Relaxed surfaces of LiGa3Se2As2 (P-4m2)

Miller indices refer to the conventional cell with roughly a = 4.0 Å, c = 11.6 Å. A slab's termination, or an adsorbate's site, needn't be the most stable one. Unless it was free, the lattice is the bulk crystal's, which may come from another functional.

A (001) slab (2 As, 3 Ga, 1 Li and 2 Se atoms), relaxed in r2SCAN+rVV10 with the first 4 atoms held:
8
Lattice="3.9612 0 0 0 3.9612 0 0 0 24.0946" pbc="T T F"
As 1.981 0 9.865
Ga 0 0 11.283
As 0 1.981 12.701
Ga 1.981 1.981 14.113
Se 0 1.981 7.026
Ga 1.981 1.981 8.385
Se 1.981 0 15.634
Li 0 0 16.94

A (114) slab (12 As, 18 Ga, 6 Li and 12 Se atoms), relaxed in r2SCAN+rVV10:
48
Lattice="5.6019 0 0 0 16.1004 0 0 0 24.2329" pbc="T T F"
As 4.163 2.275 6.823
Se 4.512 6.161 6.806
As 4.039 14.445 6.835
Se 4.013 10.51 7.065
Li 5.435 8.382 7.25
Ga 5.287 0.294 7.537
Ga 5.417 4.203 7.544
Ga 5.184 12.512 7.601
Li 2.985 6.39 8.785
Ga 2.965 2.263 8.969
Ga 2.863 14.42 9.019
As 1.486 0.313 9.132
Se 1.621 4.283 9.108
Se 1.43 8.417 9.146
Ga 2.774 10.406 9.15
As 1.418 12.436 9.156
Se 4.296 2.32 11.038
Ga 0.083 0.339 11.144
Li 0.1 4.413 11.138
Se 4.232 6.479 11.071
As 4.241 10.469 11.1
As 4.222 14.471 11.083
Ga 0.03 8.455 11.152
Ga 0.017 12.487 11.167
Li 2.901 2.449 13.095
Ga 2.884 6.523 13.089
As 1.421 8.491 13.149
Ga 2.818 10.475 13.066
As 1.44 12.494 13.133
Ga 2.831 14.507 13.081
Se 1.431 0.383 13.162
Se 1.495 4.542 13.195
Se 4.422 2.579 15.125
As 4.287 6.549 15.101
As 4.219 10.526 15.077
Ga 5.575 12.557 15.083
Se 4.23 14.545 15.087
Ga 0.062 8.543 15.213
Ga 0.164 4.599 15.264
Li 0.184 0.472 15.447
Ga 2.384 10.451 16.632
Ga 2.616 2.659 16.688
Ga 2.486 6.568 16.696
Li 2.634 14.58 16.983
Se 1.212 12.453 17.168
Se 1.711 0.701 17.427
As 1.362 4.587 17.41
As 1.238 8.518 17.397
